Relaxed structures: P3121 Se(10-10) on P63mc GaN(10-10)

3 cells of Se(10-10) on 4 of GaN(10-10), with [0001] along [0001]; the film is strained by +3.0% and −1.6% in the plane and −0.8% along its normal. The learned potential PET-MAD placed the film on the substrate, for up to three pairs of terminations. DFT then relaxed up to 6 Å on each side of the interface, with the rest of the substrate held and the rest of the film rigid, and the same atoms of each slab alone.

The interface (Ga56N56Se54), relaxed in r2SCAN+rVV10:
166
Lattice="0 5.1828 0 -12.7295 0 0 0 0 53.76" pbc="T T F"
N -9.547 3.224 6.88
N -6.364 3.224 6.88
N -3.182 3.224 6.88
N 0 3.224 6.88
Ga -9.548 5.015 7.144
Ga -6.366 5.015 7.144
Ga -3.183 5.015 7.144
Ga -0.001 5.015 7.144
Ga -11.137 2.605 7.685
Ga -7.954 2.605 7.685
Ga -4.772 2.605 7.685
Ga -1.59 2.605 7.685
N -11.139 0.658 7.759
N -7.957 0.658 7.759
N -4.774 0.658 7.759
N -1.592 0.658 7.759
N -11.137 3.223 9.605
N -7.955 3.223 9.605
N -4.773 3.223 9.605
N -1.59 3.223 9.605
Ga -11.139 5.163 9.659
Ga -7.957 5.163 9.659
Ga -4.774 5.163 9.659
Ga -1.592 5.163 9.659
N -9.549 0.646 10.523
N -6.367 0.646 10.523
N -3.184 0.646 10.523
N -0.002 0.646 10.523
Ga -9.546 2.606 10.513
Ga -6.364 2.606 10.513
Ga -3.181 2.606 10.513
Ga 0.001 2.606 10.513
Ga -9.547 0 12.361
Ga -6.365 0 12.361
Ga -3.182 0 12.361
Ga 0 0 12.361
N -9.547 3.23 12.361
N -6.365 3.23 12.361
N -3.182 3.23 12.361
N 0 3.23 12.361
N -11.138 0.639 13.28
N -7.956 0.639 13.28
N -4.774 0.639 13.28
N -1.591 0.639 13.28
Ga -11.138 2.591 13.28
Ga -7.956 2.591 13.28
Ga -4.774 2.591 13.28
Ga -1.591 2.591 13.28
Ga -11.138 0 15.117
Ga -7.956 0 15.117
Ga -4.774 0 15.117
Ga -1.591 0 15.117
N -11.138 3.23 15.117
N -7.956 3.23 15.117
N -4.774 3.23 15.117
N -1.591 3.23 15.117
N -9.547 0.639 16.036
N -6.365 0.639 16.036
N -3.182 0.639 16.036
N 0 0.639 16.036
Ga -9.547 2.591 16.036
Ga -6.365 2.591 16.036
Ga -3.182 2.591 16.036
Ga 0 2.591 16.036
Ga -9.547 0 17.873
Ga -6.365 0 17.873
Ga -3.182 0 17.873
Ga 0 0 17.873
N -9.547 3.23 17.873
N -6.365 3.23 17.873
N -3.182 3.23 17.873
N 0 3.23 17.873
N -11.138 0.639 18.792
N -7.956 0.639 18.792
N -4.774 0.639 18.792
N -1.591 0.639 18.792
Ga -11.138 2.591 18.792
Ga -7.956 2.591 18.792
Ga -4.774 2.591 18.792
Ga -1.591 2.591 18.792
Ga -7.949 0.008 20.638
Ga -4.777 0.007 20.636
Ga -1.617 0.002 20.616
N -11.129 3.226 20.624
N -7.96 3.232 20.645
N -4.774 3.234 20.636
N -1.598 3.235 20.625
Ga -11.129 5.172 20.606
N -12.725 0.642 21.486
N -9.575 0.632 21.536
N -6.357 0.643 21.53
Ga -12.727 2.585 21.497
Ga -3.187 2.594 21.549
N -3.181 0.645 21.551
Ga -9.546 2.578 21.552
Ga -6.364 2.587 21.566
Ga -0.079 0.008 23.282
N -12.724 3.233 23.329
Ga -6.39 0.034 23.423
Ga -3.195 0.046 23.435
N -9.567 3.232 23.418
N -6.37 3.257 23.421
N -3.165 3.266 23.398
Ga -9.477 5.178 23.381
N -7.966 0.641 24.204
N -11.2 0.668 24.303
N -4.788 0.711 24.264
N -1.563 0.666 24.267
Ga -7.962 2.508 24.292
Ga -4.764 2.605 24.26
Ga -1.58 2.579 24.274
Ga -11.159 2.657 24.299
Se -11.37 4.803 25.85
Se -1.216 4.312 26.122
Se -4.892 4.567 26.222
Se -7.865 2.4 26.762
Se -3.328 1.214 27.22
Se -10.985 2.186 27.539
Se -9.248 3.963 27.741
Se -4.597 2.888 28.121
Se -0.422 2.854 28.076
Se -2.941 4.907 30.247
Se -7.163 4.934 30.271
Se -11.47 4.964 30.303
Se -1.589 1.484 31.147
Se -10.04 1.501 31.167
Se -5.802 1.488 31.183
Se -11.515 3.221 31.951
Se -7.272 3.221 31.951
Se -3.029 3.221 31.951
Se -9.4 4.936 33.96
Se -5.157 4.936 33.96
Se -0.913 4.936 33.96
Se -12.236 1.489 34.806
Se -7.993 1.489 34.806
Se -3.75 1.489 34.806
Se -9.394 3.221 35.656
Se -5.151 3.221 35.656
Se -0.908 3.221 35.656
Se -11.521 4.936 37.665
Se -7.278 4.936 37.665
Se -3.035 4.936 37.665
Se -10.114 1.489 38.511
Se -5.871 1.489 38.511
Se -1.628 1.489 38.511
Se -11.515 3.221 39.361
Se -7.272 3.221 39.361
Se -3.029 3.221 39.361
Se -9.4 4.936 41.37
Se -5.157 4.936 41.37
Se -0.913 4.936 41.37
Se -12.236 1.489 42.215
Se -7.993 1.489 42.215
Se -3.75 1.489 42.215
Se -9.405 3.225 43.045
Se -5.162 3.225 43.045
Se -0.918 3.225 43.045
Se -11.543 5.012 45.174
Se -7.299 5.012 45.174
Se -3.056 5.012 45.174
Se -10.13 1.543 46.082
Se -5.886 1.543 46.082
Se -1.643 1.543 46.082
Se -11.515 3.292 46.837
Se -7.272 3.292 46.837
Se -3.029 3.292 46.837

The strained slab of P3121 Se(10-10) alone (Se54), relaxed in r2SCAN+rVV10:
54
Lattice="0 5.1828 0 -12.7295 0 0 0 0 33.6" pbc="T T F"
Se -10.016 4.404 6.68
Se -5.773 4.404 6.681
Se -1.529 4.405 6.678
Se -8.613 0.966 7.487
Se -4.369 0.966 7.486
Se -0.127 0.967 7.485
Se -10.044 2.708 8.35
Se -5.8 2.708 8.349
Se -1.558 2.709 8.348
Se -12.168 4.475 10.414
Se -7.924 4.475 10.414
Se -3.681 4.475 10.414
Se -10.725 1.021 11.253
Se -6.481 1.022 11.253
Se -2.238 1.022 11.252
Se -12.17 2.758 12.088
Se -7.927 2.758 12.088
Se -3.684 2.758 12.088
Se -10.055 4.472 14.097
Se -5.811 4.472 14.097
Se -1.568 4.472 14.097
Se -8.648 1.026 14.943
Se -4.404 1.026 14.943
Se -0.161 1.026 14.943
Se -10.049 2.758 15.793
Se -5.805 2.758 15.793
Se -1.562 2.758 15.793
Se -12.176 4.472 17.802
Se -7.933 4.472 17.802
Se -3.69 4.472 17.802
Se -10.769 1.026 18.648
Se -6.526 1.026 18.648
Se -2.283 1.026 18.648
Se -12.17 2.758 19.497
Se -7.927 2.758 19.497
Se -3.684 2.758 19.497
Se -10.055 4.472 21.506
Se -5.811 4.472 21.506
Se -1.568 4.472 21.506
Se -8.648 1.026 22.352
Se -4.404 1.026 22.352
Se -0.161 1.026 22.352
Se -10.059 2.762 23.182
Se -5.816 2.762 23.182
Se -1.573 2.762 23.182
Se -12.197 4.548 25.311
Se -7.954 4.548 25.311
Se -3.711 4.548 25.311
Se -10.784 1.08 26.219
Se -6.541 1.08 26.219
Se -2.298 1.08 26.219
Se -12.17 2.829 26.974
Se -7.926 2.829 26.974
Se -3.683 2.829 26.974
